Relaxed structures: C2/m BiSe2(100) on Pnnm FeSe2(101)

2 cells of BiSe2(100) on 3 of FeSe2(101), with [010] along [1-1-1]; the film is strained by +3.2% and −1.5% in the plane and −0.4% along its normal. The learned potential PET-MAD placed the film on the substrate, for up to three pairs of terminations. DFT then relaxed up to 6 Å on each side of the interface, with the rest of the substrate held and the rest of the film rigid, and the same atoms of each slab alone.

The interface (32 Bi, 48 Fe and 160 Se atoms), relaxed in r2SCAN+rVV10:
240
Lattice="5.745 5.9593 0 -11.4899 5.9593 0 0 0 64" pbc="T T F"
Se -3.639 2.134 7.737
Se -4.99 5.115 7.735
Se 0.755 5.115 7.735
Se -9.384 8.094 7.737
Se -3.639 8.094 7.737
Se -4.99 11.074 7.735
Fe -5.667 2.991 8.46
Fe 0.078 2.991 8.46
Fe -8.699 5.971 8.461
Fe -2.954 5.971 8.461
Fe 2.791 5.971 8.461
Fe -5.667 8.95 8.46
Se -0.766 0.79 8.836
Se -2.114 3.77 8.834
Se 3.631 3.77 8.834
Se -6.51 6.749 8.836
Se -0.766 6.749 8.836
Se -2.114 9.729 8.834
Se -4.987 3.074 10.585
Se 0.758 3.074 10.585
Se -9.379 6.053 10.585
Se -3.634 6.053 10.585
Se 2.111 6.053 10.585
Se -4.987 9.033 10.585
Fe 0.002 0.926 11.146
Fe -2.875 3.907 11.146
Fe 2.87 3.907 11.146
Fe -5.743 6.885 11.146
Fe 0.001 6.885 11.146
Fe -2.875 9.866 11.146
Se -2.116 1.742 11.759
Se -6.504 4.72 11.76
Se -0.759 4.72 11.76
Se -7.861 7.701 11.759
Se -2.116 7.701 11.759
Se -6.504 10.68 11.76
Se 0.75 0.949 13.394
Se -3.623 3.929 13.394
Se 2.122 3.929 13.394
Se -4.995 6.909 13.394
Se 0.75 6.909 13.394
Se -3.623 9.888 13.394
Fe -2.873 1.764 14.004
Fe -5.745 4.744 14.004
Fe 0 4.744 14.004
Fe -8.617 7.723 14.004
Fe -2.873 7.724 14.004
Fe -5.745 10.703 14.004
Se -0.75 2.579 14.614
Se -7.867 5.559 14.614
Se -2.122 5.559 14.614
Se 3.623 5.559 14.614
Se -6.495 8.539 14.614
Se -0.75 8.539 14.614
Se -4.995 4.768 16.253
Se 0.75 4.768 16.253
Se -9.368 7.747 16.253
Se -3.623 7.747 16.253
Se 2.122 7.747 16.253
Se -4.995 10.727 16.253
Fe 0 2.603 16.863
Fe -8.617 5.583 16.863
Fe -2.873 5.583 16.863
Fe 2.873 5.583 16.863
Fe -5.745 8.562 16.863
Fe 0 8.562 16.863
Se -0.75 0.439 17.474
Se -2.122 3.418 17.474
Se -6.495 6.398 17.474
Se -0.75 6.398 17.474
Se -7.867 9.377 17.474
Se -2.122 9.377 17.474
Se -4.995 2.627 19.112
Se 0.75 2.627 19.112
Se -9.368 5.607 19.112
Se -3.623 5.607 19.112
Se 2.122 5.607 19.112
Se -4.995 8.586 19.112
Fe 0 0.463 19.722
Fe -2.873 3.442 19.722
Fe 2.873 3.442 19.722
Fe -5.745 6.422 19.722
Fe 0 6.422 19.722
Fe -2.873 9.402 19.722
Se -2.122 1.278 20.333
Se -6.495 4.257 20.333
Se -0.75 4.257 20.333
Se -7.867 7.237 20.333
Se -2.122 7.237 20.333
Se -6.495 10.216 20.333
Se -3.623 3.466 21.971
Se 2.122 3.466 21.971
Se -10.74 6.446 21.971
Se -4.995 6.446 21.971
Se 0.75 6.446 21.971
Se -3.623 9.425 21.971
Fe -5.745 4.281 22.581
Fe 0 4.281 22.581
Fe -8.617 7.261 22.581
Fe -2.872 7.261 22.581
Fe 2.873 7.261 22.581
Fe -5.745 10.241 22.581
Se -0.75 2.117 23.192
Se -7.867 5.096 23.192
Se -2.122 5.096 23.192
Se 3.623 5.096 23.192
Se -6.495 8.076 23.192
Se -0.75 8.076 23.192
Se -4.99 4.298 24.818
Se 0.757 4.296 24.826
Se -9.37 7.289 24.842
Se -3.633 7.274 24.817
Se 2.128 7.278 24.832
Se -4.998 10.27 24.844
Fe -8.613 5.117 25.449
Fe -2.876 5.103 25.427
Fe 2.878 5.112 25.433
Fe -5.751 8.084 25.441
Fe -0.001 8.085 25.408
Fe 0.001 2.144 25.452
Se -0.767 5.945 25.991
Se -6.51 5.952 26.029
Se -2.114 8.934 25.989
Se -2.129 2.953 26.07
Se 5.002 5.94 26.066
Se -7.867 8.91 26.067
Se 0.761 2.203 27.74
Se -3.644 5.165 27.694
Se 2.129 5.163 27.68
Se -4.947 8.132 27.704
Se 0.734 8.16 27.657
Se -9.372 5.181 27.776
Fe -2.803 8.945 28.113
Fe -5.794 5.95 28.168
Fe -0.051 5.975 28.165
Fe -0.019 0.032 28.306
Fe -2.893 2.974 28.332
Fe -8.537 8.951 28.337
Se -6.53 3.854 28.809
Se -0.78 3.851 28.845
Se -2.144 6.867 28.768
Se -7.803 6.797 28.945
Se 3.573 6.774 28.907
Se -6.424 9.774 28.855
Se -3.967 3.261 30.615
Bi 0.768 6.584 30.641
Se 0.355 0.412 30.661
Se 2.627 3.444 30.682
Bi -0.219 3.268 31.826
Se -1.591 6.096 31.815
Se -5.497 6.846 31.803
Bi -6.177 9.723 31.823
Bi -8.642 6.607 31.92
Se -2.766 9.759 31.895
Se -2.713 2.408 32.48
Se 1.093 5.564 33.186
Se 0.463 1.637 33.928
Se 3.251 4.763 33.868
Se -4.71 6.77 34.069
Se -1.85 9.731 34.101
Bi -1.756 6.909 34.743
Bi -4.56 3.9 34.794
Se -8.001 7.497 35.422
Se -5.209 10.437 35.365
Bi 1.526 3.411 35.97
Bi 4.398 6.39 35.97
Se -1.951 4.173 36.077
Se 0.922 7.153 36.077
Se -5.507 4.793 37.196
Se -2.635 7.773 37.196
Bi -8.984 5.548 37.309
Bi -6.112 8.527 37.309
Se 0.601 1.434 37.92
Se 3.473 4.414 37.92
Bi -2.867 5.093 38.471
Bi 0.005 8.072 38.471
Se -2.816 2.157 38.818
Se 0.056 5.137 38.818
Se -7.692 7.114 39.472
Se -4.819 10.093 39.472
Se -6.202 5.547 40.436
Se -3.329 8.526 40.436
Se -2.465 1.568 41.083
Se 0.407 4.548 41.083
Bi 0.456 1.615 41.428
Bi 3.329 4.594 41.428
Se -3.011 5.265 41.985
Se -0.139 8.245 41.985
Bi -7.788 4.132 42.599
Bi -4.915 7.112 42.599
Se -8.392 7.874 42.706
Se -5.519 10.854 42.706
Se -0.458 2.535 43.825
Se 2.415 5.515 43.825
Bi -3.935 3.29 43.938
Bi -1.063 6.269 43.938
Se -5.84 5.135 44.549
Se -2.967 8.115 44.549
Bi 2.182 2.835 45.1
Bi 5.054 5.814 45.1
Se -9.257 5.859 45.447
Se -6.384 8.838 45.447
Se -2.642 4.856 46.101
Se 0.23 7.835 46.101
Se -1.152 3.289 47.065
Se 1.72 6.268 47.065
Se -8.906 5.27 47.712
Se -6.033 8.249 47.712
Bi -5.984 5.316 48.057
Bi -3.112 8.296 48.057
Se 2.038 3.007 48.614
Se 4.911 5.987 48.614
Bi -2.738 1.874 49.227
Bi 0.134 4.854 49.227
Se -3.342 5.616 49.335
Se -0.47 8.596 49.335
Se -6.898 6.236 50.454
Se -4.026 9.216 50.454
Bi -10.376 6.991 50.567
Bi -7.503 9.971 50.567
Se -0.766 2.93 51.144
Se 2.106 5.91 51.144
Bi -4.2 6.482 51.8
Bi -1.327 9.462 51.8
Se -4.173 3.574 52.177
Se -1.3 6.554 52.177
Se 2.336 2.711 52.709
Se 5.209 5.69 52.709
Se -7.218 7.561 53.666
Se -4.346 10.541 53.666
Se -3.501 2.807 54.33
Se -0.628 5.787 54.33
Bi -0.55 2.764 54.516
Bi 2.323 5.744 54.516
Se -4.59 6.627 55.126
Se -1.718 9.607 55.126
Bi -8.538 5.902 55.549
Bi -5.665 8.882 55.549
Se -1.574 0.889 56.3
Se 1.299 3.869 56.3

The strained slab of C2/m BiSe2(100) alone (32 Bi and 64 Se atoms), relaxed in r2SCAN+rVV10:
96
Lattice="5.745 5.9593 0 -11.4899 5.9593 0 0 0 40.32" pbc="T T F"
Se -0.53 5.457 6.881
Bi 1.867 6.41 7.487
Se -10.335 6.47 7.452
Se -7.565 9.454 7.575
Se -4.316 3.05 8.176
Bi 0.059 3.229 8.474
Bi -5.625 10.564 9.258
Se -8.309 4.453 9.378
Bi -8.381 7.395 9.392
Se -5.448 7.531 9.404
Se -2.413 2.635 9.56
Se 1.157 5.538 10.008
Se 0.256 1.741 11.038
Se 3.102 4.651 11.028
Se -4.718 6.772 11.546
Se -1.858 9.767 11.554
Bi -4.663 3.837 11.934
Bi -1.799 6.826 11.963
Se -5.255 10.367 12.541
Se -8.052 7.417 12.603
Bi 1.495 3.333 13.126
Bi 4.367 6.312 13.126
Se -1.982 4.095 13.233
Se 0.891 7.075 13.233
Se -5.538 4.715 14.353
Se -2.666 7.695 14.353
Bi -9.015 5.47 14.466
Bi -6.143 8.45 14.466
Se 0.57 1.356 15.077
Se 3.442 4.336 15.077
Bi -2.898 5.015 15.627
Bi -0.026 7.995 15.627
Se -2.847 2.079 15.975
Se 0.025 5.059 15.975
Se -7.723 7.036 16.628
Se -4.85 10.015 16.628
Se -6.232 5.469 17.593
Se -3.36 8.448 17.593
Se -2.496 1.49 18.24
Se 0.376 4.47 18.24
Bi 0.426 1.537 18.585
Bi 3.298 4.516 18.585
Se -3.042 5.187 19.142
Se -0.169 8.167 19.142
Bi -7.818 4.054 19.755
Bi -4.946 7.034 19.755
Se -8.422 7.796 19.862
Se -5.55 10.776 19.862
Se -0.489 2.457 20.981
Se 2.384 5.437 20.981
Bi -3.966 3.212 21.095
Bi -1.093 6.191 21.095
Se -5.871 5.057 21.706
Se -2.998 8.037 21.706
Bi 2.151 2.757 22.256
Bi 5.023 5.737 22.256
Se -9.288 5.781 22.604
Se -6.415 8.76 22.604
Se -2.673 4.778 23.257
Se 0.199 7.757 23.257
Se -1.183 3.211 24.222
Se 1.69 6.19 24.222
Se -8.937 5.192 24.869
Se -6.064 8.171 24.869
Bi -6.015 5.238 25.214
Bi -3.142 8.218 25.214
Se 2.007 2.929 25.771
Se 4.88 5.909 25.771
Bi -2.769 1.796 26.384
Bi 0.103 4.776 26.384
Se -3.373 5.538 26.491
Se -0.501 8.518 26.491
Se -6.929 6.158 27.61
Se -4.057 9.138 27.61
Bi -10.407 6.913 27.724
Bi -7.534 9.893 27.724
Se -0.797 2.853 28.3
Se 2.076 5.832 28.3
Bi -4.23 6.405 28.957
Bi -1.358 9.384 28.957
Se -4.203 3.496 29.334
Se -1.331 6.476 29.334
Se 2.306 2.633 29.865
Se 5.178 5.612 29.865
Se -7.249 7.483 30.822
Se -4.377 10.463 30.822
Se -3.532 2.729 31.486
Se -0.659 5.709 31.486
Bi -0.581 2.686 31.672
Bi 2.292 5.666 31.672
Se -4.621 6.55 32.282
Se -1.748 9.529 32.282
Bi -8.568 5.824 32.705
Bi -5.696 8.804 32.705
Se 1.268 3.791 33.456
Se 4.14 6.771 33.456
